Relaxed structures: I-42d CuGaSe2(101) on P-4m2 AlInAs2(100) [zincblende (110)]

3 cells of CuGaSe2(101) on 4 of AlInAs2(100), with [13-1] along [021]; the film is strained by −1.3% and −4.7% in the plane and +2.7% along its normal. The learned potential PET-MAD placed the film on the substrate, for up to three pairs of terminations. DFT then relaxed up to 6 Å on each side of the interface, with the rest of the substrate held and the rest of the film rigid, and the same atoms of each slab alone.

The interface (24 Al, 48 As, 30 Cu, 30 Ga, 24 In and 60 Se atoms), relaxed in r2SCAN+rVV10:
216
Lattice="8.2796 5.8982 0 -8.2796 5.8982 0 0 0 64" pbc="T T F"
As -2.072 4.077 7.441
As 2.068 4.077 7.441
As -2.072 9.975 7.441
As 2.068 9.975 7.441
In -4.142 5.458 8.096
In -0.002 5.458 8.096
In 4.138 5.458 8.096
In -0.002 11.357 8.096
Al -2.068 2.947 9.623
Al 2.072 2.947 9.623
Al -2.068 8.846 9.623
Al 2.072 8.846 9.623
As 0.001 1.599 9.687
As -4.139 7.498 9.687
As 0.001 7.498 9.687
As 4.141 7.498 9.687
As -2.066 4.267 11.745
As 2.073 4.267 11.745
As -2.066 10.165 11.745
As 2.073 10.165 11.745
In -4.136 5.884 11.783
In 0.004 5.884 11.783
In 4.144 5.884 11.783
In 0.004 11.782 11.783
As 0 1.601 13.828
Al -2.07 2.949 13.828
Al 2.07 2.949 13.828
As -4.14 7.499 13.828
As 0 7.499 13.828
As 4.14 7.499 13.828
Al -2.07 8.847 13.828
Al 2.07 8.847 13.828
In 0 0 15.898
As -2.07 4.297 15.898
As 2.07 4.297 15.898
In -4.14 5.898 15.898
In 0 5.898 15.898
In 4.14 5.898 15.898
As -2.07 10.195 15.898
As 2.07 10.195 15.898
As 0 1.601 17.968
Al -2.07 2.949 17.968
Al 2.07 2.949 17.968
As -4.14 7.499 17.968
As 0 7.499 17.968
As 4.14 7.499 17.968
Al -2.07 8.847 17.968
Al 2.07 8.847 17.968
In 0 0 20.038
As -2.07 4.297 20.038
As 2.07 4.297 20.038
In -4.14 5.898 20.038
In 0 5.898 20.038
In 4.14 5.898 20.038
As -2.07 10.195 20.038
As 2.07 10.195 20.038
As 0 1.601 22.108
Al -2.07 2.949 22.108
Al 2.07 2.949 22.108
As -4.14 7.499 22.108
As 0 7.499 22.108
As 4.14 7.499 22.108
Al -2.07 8.847 22.108
Al 2.07 8.847 22.108
In 0 0 24.178
As -2.07 4.297 24.178
As 2.07 4.297 24.178
In -4.14 5.898 24.178
In 0 5.898 24.178
In 4.14 5.898 24.178
As -2.07 10.195 24.178
As 2.07 10.195 24.178
Al -2.082 2.942 26.242
Al 2.065 2.885 26.191
As 0.034 7.504 26.231
Al -2.038 8.83 26.214
As -0.015 1.569 26.288
As -4.118 7.498 26.257
As 4.131 7.487 26.261
Al 2.088 8.892 26.27
As 2.047 4.194 28.24
In 0.027 5.817 28.233
In 4.106 5.759 28.238
As -2.117 4.341 28.277
As -6.149 4.424 28.348
As -2.013 10.186 28.26
In -4.069 6.044 28.445
In -0.025 0.053 28.456
Al 2.25 8.498 29.953
Al -1.762 8.789 30.248
Al -2.272 2.927 30.269
As 0.182 7.359 30.294
Al 2.085 2.959 30.353
As 4.201 7.151 30.435
As -0.137 1.736 30.509
As -4.014 7.722 30.526
Cu 6.495 6.539 31.952
Cu 0.516 5.994 32.079
Cu -4.46 6.135 32.133
Se -3.499 3.996 32.206
Se -1.354 10.067 32.281
Se 1.659 4.04 32.462
Cu 3.176 8.034 32.514
Cu -2.79 8.066 32.679
Cu 0.194 2.012 32.874
Se -6.439 6.245 33.49
Se -1.159 6.44 33.671
Se 4.627 6.422 33.673
Ga 0.341 10.307 34.02
Ga 3.223 4.551 34.213
Ga -2.352 4.462 34.267
Se 1.857 8.53 34.557
Se -3.739 8.569 34.849
Se -0.875 2.679 34.881
Ga -5.17 6.752 35.479
Ga 0.383 6.839 35.461
Ga 5.982 6.783 35.582
Se 1.808 5.037 36.114
Se -0.883 10.824 36.077
Se -3.767 4.932 36.155
Cu 3.02 9.036 36.645
Cu -2.398 9.109 36.748
Cu 0.417 3.246 36.795
Se 1.777 1.406 37.391
Se -0.983 7.305 37.391
Se 4.537 7.305 37.391
Cu -2.424 5.526 38.027
Cu 3.096 5.526 38.027
Cu 0.336 11.424 38.027
Se -0.955 3.774 38.668
Se 4.565 3.774 38.668
Se 1.805 9.672 38.668
Ga -2.383 1.981 39.3
Ga -5.143 7.879 39.3
Ga 0.377 7.879 39.3
Se -3.699 6.096 39.953
Se 1.821 6.096 39.953
Se 7.341 6.096 39.953
Ga -5.144 4.317 40.611
Ga 0.376 4.317 40.611
Ga 5.896 4.317 40.611
Se 1.806 2.52 41.242
Se -0.954 8.418 41.242
Se 4.566 8.418 41.242
Cu 0.329 0.772 41.88
Cu -2.431 6.67 41.88
Cu 3.089 6.67 41.88
Se -6.503 4.895 42.518
Se -0.983 4.895 42.518
Se 4.537 4.895 42.518
Cu -2.424 3.116 43.154
Cu 3.096 3.116 43.154
Cu 0.336 9.014 43.154
Se -0.955 1.364 43.795
Se -3.714 7.263 43.795
Se 1.805 7.263 43.795
Ga -5.143 5.469 44.427
Ga 0.377 5.469 44.427
Ga 5.896 5.469 44.427
Se -3.699 3.686 45.079
Se 1.821 3.686 45.079
Se -0.939 9.584 45.079
Ga 0.376 1.907 45.737
Ga -2.384 7.805 45.737
Ga 3.136 7.805 45.737
Se -6.474 6.008 46.369
Se -0.954 6.008 46.369
Se 4.566 6.008 46.369
Cu -2.431 4.261 47.006
Cu 3.089 4.261 47.006
Cu 0.329 10.159 47.006
Se -0.983 2.485 47.645
Se -3.743 8.383 47.645
Se 1.777 8.383 47.645
Cu -5.184 6.604 48.281
Cu 0.336 6.604 48.281
Cu 5.856 6.604 48.281
Se -3.714 4.853 48.922
Se 1.805 4.853 48.922
Se -0.955 10.751 48.922
Ga 0.377 3.059 49.554
Ga -2.383 8.957 49.554
Ga 3.136 8.957 49.554
Se -6.458 7.174 50.206
Se -0.939 7.174 50.206
Se 4.581 7.174 50.206
Ga -2.384 5.395 50.864
Ga 3.136 5.395 50.864
Ga 0.376 11.293 50.864
Se -0.969 3.578 51.488
Se 4.551 3.578 51.488
Se 1.791 9.476 51.488
Cu -2.386 1.781 52.144
Cu -5.146 7.679 52.144
Cu 0.374 7.679 52.144
Se -3.742 5.869 52.778
Se 1.777 5.869 52.778
Se 7.297 5.869 52.778
Cu -5.312 4.178 53.478
Cu 0.208 4.178 53.478
Cu 5.727 4.178 53.478
Se 1.683 2.338 53.946
Se -1.077 8.237 53.946
Se 4.443 8.237 53.946
Ga 0.388 0.443 54.736
Ga -2.372 6.341 54.736
Ga 3.148 6.341 54.736
Ga -2.01 2.68 55.388
Ga 3.51 2.68 55.388
Ga 0.75 8.578 55.388
Se -6.373 4.699 55.543
Se -0.853 4.699 55.543
Se 4.667 4.699 55.543
Se -1.013 0.975 56.574
Se -3.772 6.874 56.574
Se 1.747 6.874 56.574

The strained slab of I-42d CuGaSe2(101) alone (30 Cu, 30 Ga and 60 Se atoms), relaxed in r2SCAN+rVV10:
120
Lattice="8.2796 5.8982 0 -8.2796 5.8982 0 0 0 38.4" pbc="T T F"
Se -3.292 3.844 6.867
Se 2.227 3.844 6.867
Se -0.532 9.743 6.867
Cu -4.979 5.129 7.54
Cu 0.54 5.129 7.541
Cu 6.061 5.13 7.54
Cu 0.718 2.635 8.176
Cu -2.042 8.534 8.176
Cu 3.478 8.534 8.176
Se -6.562 6.363 8.558
Se -1.043 6.363 8.558
Se 4.477 6.363 8.558
Ga -2.471 4.45 9.029
Ga 3.049 4.45 9.029
Ga 0.289 10.348 9.029
Se -0.949 2.731 9.807
Se -3.709 8.629 9.807
Se 1.811 8.629 9.807
Ga -5.108 6.777 10.451
Ga 0.412 6.777 10.45
Ga 5.932 6.777 10.45
Se -3.699 4.965 11.069
Se 1.821 4.965 11.069
Se -0.939 10.864 11.069
Cu 0.369 3.207 11.729
Cu -2.391 9.105 11.729
Cu 3.129 9.105 11.729
Se 1.788 1.402 12.35
Se -0.972 7.3 12.35
Se 4.548 7.3 12.35
Cu -2.413 5.522 12.985
Cu 3.107 5.522 12.985
Cu 0.347 11.42 12.985
Se -0.943 3.77 13.627
Se 4.576 3.77 13.627
Se 1.816 9.668 13.627
Ga -2.372 1.976 14.259
Ga -5.132 7.875 14.259
Ga 0.388 7.875 14.259
Se -3.687 6.091 14.911
Se 1.832 6.091 14.911
Se 7.352 6.091 14.911
Ga -5.132 4.312 15.569
Ga 0.387 4.312 15.569
Ga 5.907 4.312 15.569
Se 1.817 2.516 16.201
Se -0.943 8.414 16.201
Se 4.577 8.414 16.201
Cu 0.34 0.768 16.838
Cu -2.42 6.666 16.838
Cu 3.1 6.666 16.838
Se -6.492 4.89 17.477
Se -0.972 4.89 17.477
Se 4.548 4.89 17.477
Cu -2.413 3.112 18.112
Cu 3.107 3.112 18.112
Cu 0.347 9.01 18.112
Se -0.943 1.36 18.754
Se -3.703 7.258 18.754
Se 1.816 7.258 18.754
Ga -5.132 5.465 19.386
Ga 0.388 5.465 19.386
Ga 5.907 5.465 19.386
Se -3.687 3.682 20.038
Se 1.832 3.682 20.038
Se -0.928 9.58 20.038
Ga 0.387 1.902 20.696
Ga -2.373 7.801 20.696
Ga 3.147 7.801 20.696
Se -6.463 6.004 21.328
Se -0.943 6.004 21.328
Se 4.577 6.004 21.328
Cu -2.42 4.256 21.965
Cu 3.1 4.256 21.965
Cu 0.34 10.155 21.965
Se -0.972 2.48 22.603
Se -3.732 8.379 22.603
Se 1.788 8.379 22.603
Cu -5.173 6.6 23.239
Cu 0.347 6.6 23.239
Cu 5.867 6.6 23.239
Se -3.703 4.848 23.88
Se 1.816 4.848 23.88
Se -0.944 10.746 23.88
Ga 0.388 3.055 24.512
Ga -2.372 8.953 24.512
Ga 3.148 8.953 24.512
Se -6.447 7.17 25.165
Se -0.928 7.17 25.165
Se 4.592 7.17 25.165
Ga -2.373 5.391 25.823
Ga 3.147 5.391 25.823
Ga 0.387 11.289 25.823
Se -0.958 3.574 26.446
Se 4.562 3.574 26.446
Se 1.802 9.472 26.446
Cu -2.375 1.777 27.102
Cu -5.135 7.675 27.102
Cu 0.385 7.675 27.102
Se -3.731 5.865 27.737
Se 1.788 5.865 27.737
Se 7.308 5.865 27.737
Cu -5.301 4.174 28.437
Cu 0.219 4.174 28.437
Cu 5.739 4.174 28.437
Se 1.694 2.334 28.904
Se -1.065 8.232 28.904
Se 4.454 8.232 28.904
Ga 0.399 0.438 29.695
Ga -2.361 6.337 29.695
Ga 3.159 6.337 29.695
Ga -1.999 2.676 30.346
Ga 3.521 2.676 30.346
Ga 0.761 8.574 30.346
Se -6.362 4.694 30.501
Se -0.842 4.694 30.501
Se 4.678 4.694 30.501
Se -1.002 0.971 31.532
Se -3.761 6.869 31.532
Se 1.758 6.869 31.532

The interface (24 Al, 48 As, 30 Cu, 30 Ga, 24 In and 60 Se atoms), relaxed in r2SCAN+rVV10:
216
Lattice="8.2796 5.8982 0 -8.2796 5.8982 0 0 0 64" pbc="T T F"
As -2.072 4.077 7.382
As 2.068 4.077 7.382
As -2.072 9.975 7.382
As 2.068 9.975 7.382
In -4.142 5.458 8.036
In -0.002 5.458 8.036
In 4.138 5.458 8.036
In -0.002 11.357 8.036
As 0.001 1.599 9.628
Al -2.068 2.947 9.563
Al 2.072 2.947 9.563
As -4.139 7.498 9.628
As 0.001 7.498 9.628
As 4.141 7.498 9.628
Al -2.068 8.846 9.563
Al 2.072 8.846 9.563
As -2.066 4.267 11.685
As 2.073 4.267 11.685
In -4.136 5.884 11.724
In 0.004 5.884 11.724
In 4.144 5.884 11.724
As -2.066 10.165 11.685
As 2.073 10.165 11.685
In 0.004 11.782 11.724
As 0 1.601 13.769
Al -2.07 2.949 13.769
Al 2.07 2.949 13.769
As -4.14 7.499 13.769
As 0 7.499 13.769
As 4.14 7.499 13.769
Al -2.07 8.847 13.769
Al 2.07 8.847 13.769
In 0 0 15.839
As -2.07 4.297 15.839
As 2.07 4.297 15.839
In -4.14 5.898 15.839
In 0 5.898 15.839
In 4.14 5.898 15.839
As -2.07 10.195 15.839
As 2.07 10.195 15.839
As 0 1.601 17.909
Al -2.07 2.949 17.909
Al 2.07 2.949 17.909
As -4.14 7.499 17.909
As 0 7.499 17.909
As 4.14 7.499 17.909
Al -2.07 8.847 17.909
Al 2.07 8.847 17.909
In 0 0 19.979
As -2.07 4.297 19.979
As 2.07 4.297 19.979
In -4.14 5.898 19.979
In 0 5.898 19.979
In 4.14 5.898 19.979
As -2.07 10.195 19.979
As 2.07 10.195 19.979
As 0 1.601 22.049
Al -2.07 2.949 22.049
Al 2.07 2.949 22.049
As -4.14 7.499 22.049
As 0 7.499 22.049
As 4.14 7.499 22.049
Al -2.07 8.847 22.049
Al 2.07 8.847 22.049
In 0 0 24.119
As -2.07 4.297 24.119
As 2.07 4.297 24.119
In -4.14 5.898 24.119
In 0 5.898 24.119
In 4.14 5.898 24.119
As -2.07 10.195 24.119
As 2.07 10.195 24.119
Al -2.06 2.915 26.145
Al 2.041 2.934 26.14
As 0.004 1.547 26.209
As -4.173 7.494 26.186
As 0.001 7.547 26.161
As 4.15 7.488 26.226
Al -2.09 8.84 26.178
Al 2.089 8.871 26.264
As -2.152 4.388 28.108
As 2.078 4.438 28.071
In -0.055 5.899 28.166
In 4.26 5.845 28.283
In -4.26 5.916 28.278
As -1.985 10.133 28.261
In 0.03 0.06 28.406
As 2.054 10.089 28.491
Al -2.045 3.006 30.085
Al 1.869 3.104 30.063
As -4.338 7.683 30.233
As -0.098 7.36 30.349
As -0.006 1.689 30.429
Al -2.1 8.847 30.387
As 4.382 7.324 30.465
Al 2.16 8.501 30.5
Se -1.113 10.605 31.823
Se -3.369 4.484 31.933
Se 2.115 4.693 31.947
Ga -4.582 6.545 32.364
Ga 0.426 6.366 32.487
Ga 5.671 6.561 32.504
Se 1.884 8.321 33.077
Se -0.944 2.243 33.35
Se -3.364 8.281 33.454
Ga 0.387 10.111 33.706
Ga 3.295 4.026 33.946
Ga -2.24 4.068 34
Se -6.29 5.977 34.123
Se -0.794 5.936 34.505
Se 4.532 5.989 34.543
Cu 0.549 1.699 35.129
Cu 3.197 7.864 35.069
Cu -2.125 7.722 35.362
Se -0.831 9.65 35.75
Se 1.829 3.591 35.79
Se -3.726 3.757 35.84
Cu -5.255 5.58 36.256
Cu 0.519 5.463 36.423
Cu 5.951 5.501 36.371
Se -0.849 1.337 37.044
Se 1.917 7.267 37.016
Se -3.646 7.206 37.074
Ga -2.265 3.176 37.667
Ga 3.255 3.177 37.667
Ga 0.495 9.075 37.667
Se -6.34 4.96 38.319
Se -0.82 4.96 38.319
Se 4.7 4.96 38.319
Ga 0.495 0.841 38.977
Ga -2.265 6.739 38.977
Ga 3.255 6.739 38.977
Se -3.595 2.637 39.609
Se 1.925 2.637 39.609
Se -0.835 8.535 39.609
Cu -5.072 4.385 40.246
Cu 0.448 4.385 40.246
Cu 5.967 4.385 40.246
Se -3.624 6.161 40.885
Se 1.896 6.161 40.885
Se 7.415 6.161 40.885
Cu -2.305 2.041 41.52
Cu -5.065 7.939 41.52
Cu 0.455 7.939 41.52
Se -0.836 3.793 42.162
Se 4.684 3.793 42.162
Se 1.924 9.691 42.162
Ga -7.784 5.587 42.794
Ga -2.264 5.587 42.794
Ga 3.255 5.587 42.794
Se 1.94 1.471 43.446
Se -0.82 7.37 43.446
Se 4.7 7.37 43.446
Ga 0.495 3.251 44.104
Ga -2.265 9.149 44.104
Ga 3.255 9.149 44.104
Se -3.595 5.047 44.736
Se 1.925 5.047 44.736
Se -0.835 10.945 44.736
Cu -5.072 6.795 45.373
Cu 0.448 6.795 45.373
Cu 5.967 6.795 45.373
Se -0.864 2.672 46.011
Se -3.624 8.571 46.011
Se 1.896 8.571 46.011
Cu -2.305 4.451 46.647
Cu 3.215 4.451 46.647
Cu 0.455 10.349 46.647
Se -6.356 6.203 47.288
Se -0.836 6.203 47.288
Se 4.684 6.203 47.288
Ga 0.495 2.098 47.92
Ga -2.265 7.997 47.92
Ga 3.255 7.997 47.92
Se -3.58 3.881 48.573
Se 1.94 3.881 48.573
Se -0.82 9.78 48.573
Ga -5.025 5.66 49.23
Ga 0.495 5.66 49.23
Ga 6.015 5.66 49.23
Se -0.835 1.559 49.862
Se -3.595 7.457 49.862
Se 1.924 7.457 49.862
Cu -2.312 3.307 50.499
Cu 3.207 3.307 50.499
Cu 0.448 9.205 50.499
Se -6.384 5.082 51.138
Se -0.864 5.082 51.138
Se 4.656 5.082 51.138
Cu 0.479 0.992 51.757
Cu -2.281 6.89 51.757
Cu 3.239 6.89 51.757
Se -3.587 2.75 52.43
Se 1.932 2.75 52.43
Se -0.828 8.648 52.43
Ga -4.998 4.56 53.039
Ga 0.522 4.56 53.039
Ga 6.041 4.56 53.039
Se -3.599 6.409 53.675
Se 1.921 6.409 53.675
Se 7.441 6.409 53.675
Ga -2.341 2.237 54.466
Ga -5.101 8.135 54.466
Ga 0.418 8.135 54.466
Se -0.936 4.164 54.919
Se 4.583 4.164 54.919
Se 1.823 10.062 54.919
Cu -7.447 6.333 55.312
Cu -1.927 6.333 55.312
Cu 3.592 6.333 55.312
Cu 0.646 2.916 55.913
Cu -2.114 8.814 55.913
Cu 3.406 8.814 55.913
Se -5.94 7.546 56.622
Se -0.42 7.546 56.622
Se 5.099 7.546 56.622

The strained slab of I-42d CuGaSe2(101) alone (30 Cu, 30 Ga and 60 Se atoms), relaxed in r2SCAN+rVV10:
120
Lattice="8.2796 5.8982 0 -8.2796 5.8982 0 0 0 38.4" pbc="T T F"
Se -3.658 4.667 6.868
Se 1.862 4.666 6.869
Se -0.897 10.566 6.868
Se -0.737 2.492 7.898
Se -3.498 8.389 7.899
Se 2.022 8.39 7.899
Ga -4.655 6.371 8.053
Ga 0.866 6.37 8.053
Ga 6.385 6.372 8.054
Ga -2.255 4.136 8.703
Ga 3.264 4.135 8.704
Ga 0.506 10.034 8.703
Se -6.479 6.033 9.494
Se -0.959 6.032 9.495
Se 4.56 6.032 9.494
Cu 0.321 1.973 9.964
Cu -2.438 7.871 9.964
Cu 3.082 7.871 9.964
Se -3.624 3.661 10.661
Se 1.896 3.662 10.661
Se -0.864 9.56 10.66
Cu -5.027 5.472 11.291
Cu 0.494 5.473 11.292
Cu 6.013 5.472 11.291
Se -0.853 1.372 11.954
Se -3.613 7.27 11.954
Se 1.907 7.27 11.953
Ga -2.268 3.187 12.578
Ga 3.252 3.187 12.578
Ga 0.492 9.085 12.578
Se -6.343 4.97 13.23
Se -0.823 4.97 13.23
Se 4.696 4.97 13.23
Ga 0.491 0.851 13.888
Ga -2.268 6.75 13.888
Ga 3.251 6.75 13.888
Se -3.599 2.648 14.52
Se 1.921 2.648 14.52
Se -0.839 8.546 14.52
Cu -5.076 4.396 15.157
Cu 0.444 4.396 15.157
Cu 5.964 4.396 15.157
Se -3.628 6.171 15.795
Se 1.892 6.171 15.795
Se 7.412 6.171 15.795
Cu -2.308 2.052 16.431
Cu -5.068 7.95 16.431
Cu 0.451 7.95 16.431
Se -0.839 3.804 17.072
Se 4.68 3.804 17.072
Se 1.921 9.702 17.072
Ga -7.788 5.597 17.704
Ga -2.268 5.597 17.704
Ga 3.252 5.597 17.704
Se 1.936 1.482 18.357
Se -0.823 7.38 18.357
Se 4.696 7.38 18.357
Ga 0.491 3.261 19.014
Ga -2.268 9.159 19.014
Ga 3.251 9.159 19.014
Se -3.599 5.058 19.646
Se 1.921 5.058 19.646
Se -0.839 10.956 19.646
Cu -5.076 6.806 20.283
Cu 0.444 6.806 20.283
Cu 5.964 6.806 20.283
Se -0.868 2.683 20.922
Se -3.627 8.582 20.922
Se 1.892 8.582 20.922
Cu -2.308 4.462 21.558
Cu 3.211 4.462 21.558
Cu 0.451 10.36 21.558
Se -6.359 6.214 22.199
Se -0.839 6.214 22.199
Se 4.68 6.214 22.199
Ga 0.492 2.109 22.831
Ga -2.268 8.007 22.831
Ga 3.252 8.007 22.831
Se -3.583 3.892 23.483
Se 1.936 3.892 23.483
Se -0.824 9.79 23.483
Ga -5.028 5.671 24.141
Ga 0.492 5.671 24.141
Ga 6.011 5.671 24.141
Se -0.839 1.57 24.773
Se -3.599 7.468 24.773
Se 1.921 7.468 24.773
Cu -2.316 3.317 25.41
Cu 3.204 3.317 25.41
Cu 0.444 9.216 25.41
Se -6.387 5.093 26.049
Se -0.868 5.093 26.049
Se 4.652 5.093 26.049
Cu 0.476 1.003 26.667
Cu -2.284 6.901 26.667
Cu 3.236 6.901 26.667
Se -3.591 2.76 27.34
Se 1.929 2.76 27.34
Se -0.831 8.659 27.34
Ga -5.002 4.571 27.949
Ga 0.518 4.571 27.949
Ga 6.038 4.571 27.949
Se -3.602 6.42 28.586
Se 1.917 6.42 28.586
Se 7.437 6.42 28.586
Ga -2.345 2.248 29.377
Ga -5.105 8.146 29.377
Ga 0.415 8.146 29.377
Se -0.94 4.175 29.83
Se 4.58 4.175 29.83
Se 1.82 10.073 29.83
Cu -7.451 6.344 30.222
Cu -1.931 6.344 30.222
Cu 3.589 6.344 30.222
Cu 0.642 2.927 30.823
Cu -2.117 8.825 30.823
Cu 3.402 8.825 30.823
Se -5.943 7.557 31.532
Se -0.424 7.557 31.532
Se 5.096 7.557 31.532

The interface (24 Al, 48 As, 30 Cu, 30 Ga, 24 In and 60 Se atoms), relaxed in r2SCAN+rVV10:
216
Lattice="8.2796 5.8982 0 -8.2796 5.8982 0 0 0 64" pbc="T T F"
As -0.004 1.471 7.285
As -4.144 7.369 7.285
As -0.004 7.369 7.285
As 4.136 7.369 7.285
Al -2.074 2.555 8.028
Al 2.066 2.555 8.028
Al -2.074 8.454 8.028
Al 2.066 8.454 8.028
In 0.002 0.035 9.516
In -4.138 5.933 9.516
In 0.002 5.933 9.516
In 4.142 5.933 9.516
As -2.07 4.321 9.695
As 2.07 4.321 9.695
As -2.07 10.22 9.695
As 2.07 10.22 9.695
As 0 1.577 11.682
Al -2.07 2.933 11.737
Al 2.07 2.933 11.737
As -4.14 7.475 11.682
As 0 7.475 11.682
As 4.14 7.475 11.682
Al -2.07 8.831 11.737
Al 2.07 8.831 11.737
In 0 0 13.78
As -2.07 4.297 13.78
As 2.07 4.297 13.78
In -4.14 5.898 13.78
In 0 5.898 13.78
In 4.14 5.898 13.78
As -2.07 10.195 13.78
As 2.07 10.195 13.78
As 0 1.601 15.85
Al -2.07 2.949 15.85
Al 2.07 2.949 15.85
As -4.14 7.499 15.85
As 0 7.499 15.85
As 4.14 7.499 15.85
Al -2.07 8.847 15.85
Al 2.07 8.847 15.85
In 0 0 17.92
As -2.07 4.297 17.92
As 2.07 4.297 17.92
In -4.14 5.898 17.92
In 0 5.898 17.92
In 4.14 5.898 17.92
As -2.07 10.195 17.92
As 2.07 10.195 17.92
As 0 1.601 19.99
Al -2.07 2.949 19.99
Al 2.07 2.949 19.99
As -4.14 7.499 19.99
As 0 7.499 19.99
As 4.14 7.499 19.99
Al -2.07 8.847 19.99
Al 2.07 8.847 19.99
In 0 0 22.06
As -2.07 4.297 22.06
As 2.07 4.297 22.06
In -4.14 5.898 22.06
In 0 5.898 22.06
In 4.14 5.898 22.06
As -2.07 10.195 22.06
As 2.07 10.195 22.06
As 0 1.601 24.13
Al -2.07 2.949 24.13
Al 2.07 2.949 24.13
As -4.14 7.499 24.13
As 0 7.499 24.13
As 4.14 7.499 24.13
Al -2.07 8.847 24.13
Al 2.07 8.847 24.13
As -2.074 4.36 26.125
In 0.002 11.737 26.142
As 2.051 4.277 26.218
In 4.128 5.845 26.157
In 0.013 5.941 26.246
As -2.076 10.152 26.245
As 2.102 10.21 26.164
In -4.141 5.971 26.262
Al -2.067 2.866 28.051
As 0.022 1.589 28.153
As 4.124 7.487 28.174
Al 2.107 8.863 28.216
Al 2.027 2.988 28.344
As -4.136 7.537 28.423
As -0.005 7.561 28.355
Al -2.071 8.909 28.419
As -1.997 3.979 30.147
In -8.131 5.815 30.105
In -3.998 5.598 30.197
In -0.05 5.666 30.154
In 4.061 5.839 30.175
As 2.121 10.1 30.307
As 2.049 4.185 30.485
As 6.212 4.433 30.486
Cu -1.226 2.809 31.952
Cu 1.941 8.752 32.136
Se -2.067 6.818 32.217
Cu -2.96 9.016 32.235
Se 0.139 1.026 32.506
Se 3.178 6.848 32.496
Cu -1.297 10.841 32.848
Cu 1.78 4.901 32.859
Cu -3.497 5.353 33.299
Se 3.327 3.203 33.641
Se 0.298 9.206 33.737
Se -2.476 3.301 33.885
Ga 1.727 1.483 34.242
Ga -1.005 7.277 34.343
Ga 4.462 7.301 34.436
Se 0.49 5.454 34.837
Se -5.153 5.565 34.932
Se 5.944 5.504 34.972
Ga 1.726 9.631 35.621
Ga -0.97 3.744 35.676
Ga 4.526 3.704 35.662
Se 0.44 1.923 36.255
Se -2.343 7.769 36.288
Se 3.094 7.811 36.333
Cu -3.845 6.021 36.884
Cu 1.654 5.994 36.861
Cu 7.245 6.054 36.895
Se -2.382 4.25 37.541
Se 3.138 4.25 37.541
Se 0.378 10.148 37.541
Cu 1.697 2.471 38.177
Cu -1.062 8.369 38.177
Cu 4.457 8.369 38.177
Se -5.113 6.618 38.818
Se 0.407 6.618 38.818
Se 5.926 6.618 38.818
Ga -6.542 4.824 39.45
Ga -1.022 4.824 39.45
Ga 4.498 4.824 39.45
Se 0.422 3.041 40.103
Se -2.337 8.939 40.103
Se 3.182 8.939 40.103
Ga -1.022 1.262 40.761
Ga -3.782 7.16 40.761
Ga 1.737 7.16 40.761
Se -2.353 5.363 41.392
Se 3.167 5.363 41.392
Se 0.407 11.261 41.392
Cu -3.83 3.616 42.029
Cu 1.69 3.616 42.029
Cu -1.07 9.514 42.029
Se -2.382 1.84 42.668
Se -5.141 7.738 42.668
Se 0.378 7.738 42.668
Cu -6.582 5.959 43.304
Cu -1.062 5.959 43.304
Cu 4.457 5.959 43.304
Se -5.113 4.208 43.945
Se 0.407 4.208 43.945
Se -2.353 10.106 43.945
Ga -1.022 2.414 44.577
Ga -3.782 8.312 44.577
Ga 1.738 8.312 44.577
Se 0.422 0.631 45.229
Se -2.337 6.529 45.229
Se 3.182 6.529 45.229
Ga -3.782 4.75 45.887
Ga 1.738 4.75 45.887
Ga -1.022 10.648 45.887
Se -2.353 2.953 46.519
Se 3.167 2.953 46.519
Se 0.407 8.851 46.519
Cu 1.69 1.206 47.156
Cu -1.07 7.104 47.156
Cu 4.45 7.104 47.156
Se -5.141 5.328 47.795
Se 0.378 5.328 47.795
Se 5.898 5.328 47.795
Cu -1.062 3.549 48.431
Cu 4.457 3.549 48.431
Cu 1.697 9.447 48.431
Se 0.407 1.798 49.072
Se -2.353 7.696 49.072
Se 3.167 7.696 49.072
Ga -3.782 5.902 49.704
Ga 1.738 5.902 49.704
Ga 7.258 5.902 49.704
Se -2.337 4.119 50.356
Se 3.182 4.119 50.356
Se 0.422 10.017 50.356
Ga 1.738 2.34 51.014
Ga -1.022 8.238 51.014
Ga 4.497 8.238 51.014
Se -5.127 6.421 51.638
Se 0.393 6.421 51.638
Se 5.912 6.421 51.638
Cu -1.025 4.625 52.294
Cu 4.495 4.625 52.294
Cu 1.735 10.523 52.294
Se 0.379 2.814 52.928
Se -2.381 8.712 52.928
Se 3.139 8.712 52.928
Cu -1.191 1.123 53.628
Cu -3.951 7.022 53.628
Cu 1.569 7.021 53.628
Se -2.475 5.182 54.096
Se 3.045 5.182 54.096
Se 0.285 11.08 54.096
Ga -3.771 3.286 54.886
Ga 1.749 3.286 54.886
Ga -1.011 9.184 54.886
Ga -6.168 5.523 55.538
Ga -0.648 5.523 55.538
Ga 4.871 5.523 55.538
Se -2.252 1.644 55.693
Se -5.012 7.542 55.693
Se 0.508 7.542 55.693
Se -5.171 3.819 56.724
Se 0.349 3.819 56.724
Se -2.411 9.717 56.724
